Relaxed surfaces of Rh2InAl (P4/mmm)

Miller indices refer to the conventional cell with roughly a = 3.0 Å, c = 6.5 Å. A slab's termination, or an adsorbate's site, needn't be the most stable one. Unless it was free, the lattice is the bulk crystal's, which may come from another functional.

A (001) slab with O added as an adsorbate (8 Al, 8 In, 1 O and 16 Rh atoms), relaxed in RPBE with the first 22 atoms held:
33
Lattice="4.3033 4.3033 0 -4.3033 4.3033 0 0 0 27.8098" pbc="T T F"
In -2.152 4.303 6.187
In 2.152 4.303 6.187
Rh 0 0 7.886
Rh -2.152 2.152 7.886
Rh 2.152 2.152 7.886
Rh 0 4.303 7.886
Al 0 2.152 9.235
Al 0 6.455 9.235
Al -2.152 4.303 9.343
Al 2.152 4.303 9.343
Rh 0 0 10.831
Rh -2.152 2.152 10.831
Rh 2.152 2.152 10.831
Rh 0 4.303 10.831
In 0 2.152 12.642
In 0 6.455 12.642
In -2.152 4.303 12.668
In 2.152 4.303 12.668
Rh 0 0 14.478
Rh -2.152 2.152 14.478
Rh 2.152 2.152 14.478
Rh 0 4.303 14.478
Al 0 2.165 15.985
Al 0 6.442 15.985
Al -2.143 4.303 16.05
Al 2.143 4.303 16.05
Rh 0 0 17.372
Rh -2.152 2.152 17.41
Rh 2.152 2.152 17.41
Rh 0 4.303 17.446
In 0 2.161 19.255
In 0 6.445 19.255
O 0 0 19.493

A (001) slab with O added as an adsorbate (8 Al, 8 In, 1 O and 16 Rh atoms), relaxed in RPBE with the first 22 atoms held:
33
Lattice="4.3033 4.3033 0 -4.3033 4.3033 0 0 0 27.8098" pbc="T T F"
In -2.152 4.303 6.187
In 2.152 4.303 6.187
Rh 0 0 7.886
Rh -2.152 2.152 7.886
Rh 2.152 2.152 7.886
Rh 0 4.303 7.886
Al 0 2.152 9.235
Al 0 6.455 9.235
Al -2.152 4.303 9.343
Al 2.152 4.303 9.343
Rh 0 0 10.831
Rh -2.152 2.152 10.831
Rh 2.152 2.152 10.831
Rh 0 4.303 10.831
In 0 2.152 12.642
In 0 6.455 12.642
In -2.152 4.303 12.668
In 2.152 4.303 12.668
Rh 0 0 14.478
Rh -2.152 2.152 14.478
Rh 2.152 2.152 14.478
Rh 0 4.303 14.478
Al -0.006 2.157 15.939
Al -2.137 4.289 15.991
Al -0.034 6.489 15.993
Al 2.191 4.264 16.072
Rh 0.018 4.298 17.364
Rh 2.157 6.437 17.364
Rh 0.088 0.092 17.465
Rh 2.06 2.063 17.465
O 1.029 1.123 19.095
In 0.052 6.403 19.111
In -0.464 2.616 19.42

A (001) slab with CO added as an adsorbate (8 Al, 1 C, 8 In, 1 O and 16 Rh atoms), relaxed in RPBE with the first 22 atoms held:
34
Lattice="4.3033 4.3033 0 -4.3033 4.3033 0 0 0 27.8098" pbc="T T F"
In -2.152 4.303 6.187
In 2.152 4.303 6.187
Rh 0 0 7.886
Rh -2.152 2.152 7.886
Rh 2.152 2.152 7.886
Rh 0 4.303 7.886
Al 0 2.152 9.235
Al 0 6.455 9.235
Al -2.152 4.303 9.343
Al 2.152 4.303 9.343
Rh 0 0 10.831
Rh -2.152 2.152 10.831
Rh 2.152 2.152 10.831
Rh 0 4.303 10.831
In 0 2.152 12.642
In 0 6.455 12.642
In -2.152 4.303 12.668
In 2.152 4.303 12.668
Rh 0 0 14.478
Rh -2.152 2.152 14.478
Rh 2.152 2.152 14.478
Rh 0 4.303 14.478
Al 0.025 2.14 15.95
Al -2.151 4.349 16.026
Al 2.152 4.299 16.036
Al -0.025 6.444 15.951
Rh -2.152 2.184 17.311
Rh -4.271 4.292 17.409
Rh -0.03 4.289 17.408
Rh 2.154 2.285 17.712
In -0.321 1.998 19.171
In 0.324 6.292 19.174
C 2.152 3.081 19.411
O 2.147 3.519 20.51

A (001) slab with CO added as an adsorbate (8 Al, 1 C, 8 In, 1 O and 16 Rh atoms), relaxed in RPBE with the first 22 atoms held:
34
Lattice="4.3033 4.3033 0 -4.3033 4.3033 0 0 0 27.8098" pbc="T T F"
In -2.152 4.303 6.187
In 2.152 4.303 6.187
Rh 0 0 7.886
Rh -2.152 2.152 7.886
Rh 2.152 2.152 7.886
Rh 0 4.303 7.886
Al 0 2.152 9.235
Al 0 6.455 9.235
Al -2.152 4.303 9.343
Al 2.152 4.303 9.343
Rh 0 0 10.831
Rh -2.152 2.152 10.831
Rh 2.152 2.152 10.831
Rh 0 4.303 10.831
In 0 2.152 12.642
In 0 6.455 12.642
In -2.152 4.303 12.668
In 2.152 4.303 12.668
Rh 0 0 14.478
Rh -2.152 2.152 14.478
Rh 2.152 2.152 14.478
Rh 0 4.303 14.478
Al -2.152 4.303 15.92
Al 0 2.152 15.969
Al 2.151 4.303 16.036
Al 0 6.455 15.969
Rh -2.152 2.208 17.486
Rh -4.248 4.303 17.486
Rh -0.056 4.303 17.487
Rh -2.152 6.398 17.486
C -2.152 4.303 18.324
In 0 2.151 19.268
In 0 6.455 19.268
O -2.151 4.303 19.571

A (001) slab (8 Al, 8 In and 16 Rh atoms), relaxed in RPBE with the first 22 atoms held:
32
Lattice="4.3033 4.3033 0 -4.3033 4.3033 0 0 0 27.8098" pbc="T T F"
In -2.152 4.303 6.187
In 2.152 4.303 6.187
Rh 0 0 7.886
Rh -2.152 2.152 7.886
Rh 2.152 2.152 7.886
Rh 0 4.303 7.886
Al 0 2.152 9.235
Al 0 6.455 9.235
Al -2.152 4.303 9.343
Al 2.152 4.303 9.343
Rh 0 0 10.831
Rh -2.152 2.152 10.831
Rh 2.152 2.152 10.831
Rh 0 4.303 10.831
In 0 2.152 12.642
In 0 6.455 12.642
In -2.152 4.303 12.668
In 2.152 4.303 12.668
Rh 0 0 14.478
Rh -2.152 2.152 14.478
Rh 2.152 2.152 14.478
Rh 0 4.303 14.478
Al 0 2.151 15.967
Al 0 6.454 15.967
Al -2.152 4.302 16.077
Al 2.152 4.303 16.077
Rh -2.152 2.151 17.419
Rh 0 4.302 17.42
Rh -2.151 6.454 17.42
Rh 0 8.605 17.42
In 0.003 2.151 19.12
In -0.002 6.454 19.121
